Relaxed structures from a DFT study of perovskite SrHfO3 with 2 interstitial H and 1 Sr vacancy in 8 formula units; lowest arrangement found, stress-free

They can include metastable forms, forms that only their symmetry keeps from distorting, and reference structures, such as a clean host or a free molecule. Many lattices were held, and may come from another functional. Learned potentials proposed many of the starting structures, and made any amorphous part.

A crystal, started in the perovskite structure (2 H, 8 Hf, 24 O and 7 Sr atoms), loosely relaxed in PBEsol with the lattice free:
41
Lattice="8.2177 -0.0058 -0.0072 -0.0058 8.0879 -0.0114 -0.0073 -0.0114 8.0902" pbc="T T T"
O 6.015 1.53 0.008
O 2.317 2.647 0.017
H 2.676 3.571 0.029
O 2.096 5.587 0.012
O 6.104 6.509 0.002
Sr 4.056 8.034 0.084
H 5.47 4.013 0.516
O 5.871 4.023 1.417
O 1.868 0.015 1.559
O 0 2.274 1.799
O 8.194 5.771 1.939
Hf 6.158 1.942 2.035
Hf 2.068 6.026 2.021
Hf 6.145 6.102 2.026
Hf 2.056 2.006 2.099
O 4.105 6.371 2.16
O 4.107 1.721 2.261
O 6.45 8.068 2.406
O 2.213 4.023 2.53
O 6.339 2.47 4.017
Sr 0.058 4.084 4.015
O 6.226 5.574 4.01
O 1.806 1.587 4.061
Sr 4.152 4.023 4.122
O 1.909 6.472 4.05
Sr 4.058 8.032 4.117
Sr 8.184 7.996 4.176
O 1.965 4.021 5.64
O 6.154 8.066 5.623
O 4.096 1.981 5.746
O 4.094 6.096 5.836
Hf 2.061 2.006 6.034
Hf 6.125 2.011 6.099
Hf 2.069 6.025 6.106
Hf 6.118 6.022 6.092
O 8.203 6.131 6.13
O 0.008 1.932 6.316
O 6.227 4.019 6.499
O 2.117 0.01 6.562
Sr 8.129 8.058 8.038
Sr -0.003 4.056 8.058

A crystal, started in the perovskite structure (Hf8Sr7H2O24), loosely relaxed in PBEsol with the lattice free:
{"group": "C2", "cell": {"a": 11.414, "b": 11.452, "c": 8.225, "beta": 90.13}, "sites": [["H", "4c", 0.0278, 0.9678, 0.1722], ["Hf", "4c", 0.0004, 0.2451, 0.7536], ["Hf", "4c", 0.0037, 0.744, 0.7506], ["Hf", "4c", 0.2472, 0.5011, 0.7517], ["Hf", "4c", 0.2479, 0.997, 0.7531], ["O", "2a", 0, 0.2661, 0], ["O", "2a", 0, 0.7168, 0], ["O", "2b", 0, 0.2491, 0.5], ["O", "2b", 0, 0.7783, 0.5], ["O", "4c", 0.0854, 0.9118, 0.2174], ["O", "4c", 0.0969, 0.0944, 0.7492], ["O", "4c", 0.0979, 0.4001, 0.2589], ["O", "4c", 0.0999, 0.5976, 0.7183], ["O", "4c", 0.1526, 0.6545, 0.2717], ["O", "4c", 0.1533, 0.151, 0.251], ["O", "4c", 0.1554, 0.8423, 0.7684], ["O", "4c", 0.1572, 0.345, 0.7492], ["O", "4c", 0.2251, 0.5127, 0.9994], ["O", "4c", 0.2337, 0.9831, 0.498], ["Sr", "2a", 0, 0.4919, 0], ["Sr", "2b", 0, 0.0024, 0.5], ["Sr", "2b", 0, 0.4859, 0.5], ["Sr", "4c", 0.2476, 0.2525, 0.4916], ["Sr", "4c", 0.2484, 0.2418, 0.9945]]}

A crystal, started in the perovskite structure (Hf8Sr7H2O24), relaxed in PBEsol with the lattice free:
{"group": "Pm", "cell": {"a": 8.082, "b": 8.159, "c": 8.188, "beta": 90.27}, "sites": [["H", "2c", 0.9083, 0.1479, 0.4975], ["Hf", "2c", 0.2385, 0.2464, 0.2531], ["Hf", "2c", 0.2413, 0.2485, 0.7457], ["Hf", "2c", 0.7394, 0.2513, 0.7579], ["Hf", "2c", 0.7421, 0.251, 0.2372], ["O", "1a", 0.2254, 0, 0.7561], ["O", "1a", 0.2852, 0, 0.26], ["O", "1a", 0.7043, 0, 0.2122], ["O", "1a", 0.7544, 0, 0.8025], ["O", "1b", 0.2258, 0.5, 0.2207], ["O", "1b", 0.2789, 0.5, 0.7695], ["O", "1b", 0.7236, 0.5, 0.6937], ["O", "1b", 0.781, 0.5, 0.2823], ["O", "2c", 0.2047, 0.2834, 0.4985], ["O", "2c", 0.2867, 0.237, 0.9993], ["O", "2c", 0.496, 0.2234, 0.6957], ["O", "2c", 0.4976, 0.2775, 0.2966], ["O", "2c", 0.6985, 0.2952, 0.997], ["O", "2c", 0.8013, 0.2042, 0.4976], ["O", "2c", 0.9911, 0.2809, 0.7882], ["O", "2c", 0.9922, 0.2284, 0.1942], ["Sr", "1a", 0.0082, 0, 0.9864], ["Sr", "1a", 0.4836, 0, 0.9875], ["Sr", "1a", 0.505, 0, 0.4803], ["Sr", "1b", 0.4632, 0.5, 0.0169], ["Sr", "1b", 0.4697, 0.5, 0.5086], ["Sr", "1b", 0.985, 0.5, 0.516], ["Sr", "1b", 0.9952, 0.5, 0.0117]]}

A crystal, started in the perovskite structure (Hf8Sr7H2O24), relaxed in r2SCAN+rVV10 with the lattice free:
{"group": "Pm", "cell": {"a": 8.092, "b": 8.164, "c": 8.191, "beta": 90.15}, "sites": [["H", "2c", 0.9043, 0.1441, 0.4973], ["Hf", "2c", 0.2386, 0.2465, 0.2529], ["Hf", "2c", 0.2414, 0.2484, 0.7454], ["Hf", "2c", 0.7404, 0.2511, 0.758], ["Hf", "2c", 0.7422, 0.2507, 0.2376], ["O", "1a", 0.228, 0, 0.7535], ["O", "1a", 0.2821, 0, 0.2585], ["O", "1a", 0.7071, 0, 0.2111], ["O", "1a", 0.7541, 0, 0.8017], ["O", "1b", 0.2267, 0.5, 0.2226], ["O", "1b", 0.276, 0.5, 0.7687], ["O", "1b", 0.7257, 0.5, 0.6947], ["O", "1b", 0.7764, 0.5, 0.285], ["O", "2c", 0.2069, 0.2818, 0.4984], ["O", "2c", 0.285, 0.2372, 0.9989], ["O", "2c", 0.4966, 0.2255, 0.698], ["O", "2c", 0.4973, 0.2751, 0.2951], ["O", "2c", 0.7002, 0.2948, 0.9973], ["O", "2c", 0.8002, 0.2027, 0.4977], ["O", "2c", 0.9915, 0.2792, 0.7879], ["O", "2c", 0.9921, 0.2308, 0.1962], ["Sr", "1a", 0.0084, 0, 0.988], ["Sr", "1a", 0.4844, 0, 0.9877], ["Sr", "1a", 0.5011, 0, 0.4828], ["Sr", "1b", 0.4648, 0.5, 0.0149], ["Sr", "1b", 0.472, 0.5, 0.5069], ["Sr", "1b", 0.987, 0.5, 0.5137], ["Sr", "1b", 0.9967, 0.5, 0.01]]}

A crystal, started in the perovskite structure (Hf8Sr7H2O24), relaxed in LDA with the lattice free:
{"group": "Pm", "cell": {"a": 8.006, "b": 8.097, "c": 8.112, "beta": 90.33}, "sites": [["H", "2c", 0.9147, 0.1512, 0.4979], ["Hf", "2c", 0.2381, 0.2462, 0.2531], ["Hf", "2c", 0.2411, 0.2486, 0.746], ["Hf", "2c", 0.7386, 0.2513, 0.7572], ["Hf", "2c", 0.742, 0.2509, 0.2379], ["O", "1a", 0.2242, 0, 0.7587], ["O", "1a", 0.288, 0, 0.2592], ["O", "1a", 0.7021, 0, 0.2126], ["O", "1a", 0.7537, 0, 0.803], ["O", "1b", 0.2247, 0.5, 0.2209], ["O", "1b", 0.2808, 0.5, 0.7694], ["O", "1b", 0.7218, 0.5, 0.6924], ["O", "1b", 0.7832, 0.5, 0.2817], ["O", "2c", 0.2007, 0.2832, 0.4985], ["O", "2c", 0.2885, 0.2376, 0.9994], ["O", "2c", 0.4952, 0.2222, 0.6925], ["O", "2c", 0.4973, 0.2789, 0.2987], ["O", "2c", 0.6967, 0.2956, 0.997], ["O", "2c", 0.8042, 0.2042, 0.4976], ["O", "2c", 0.9906, 0.2824, 0.7894], ["O", "2c", 0.992, 0.227, 0.1917], ["Sr", "1a", 0.0074, 0, 0.9855], ["Sr", "1a", 0.4836, 0, 0.9869], ["Sr", "1a", 0.5076, 0, 0.4788], ["Sr", "1b", 0.4628, 0.5, 0.0186], ["Sr", "1b", 0.468, 0.5, 0.5094], ["Sr", "1b", 0.9836, 0.5, 0.5175], ["Sr", "1b", 0.9928, 0.5, 0.0129]]}
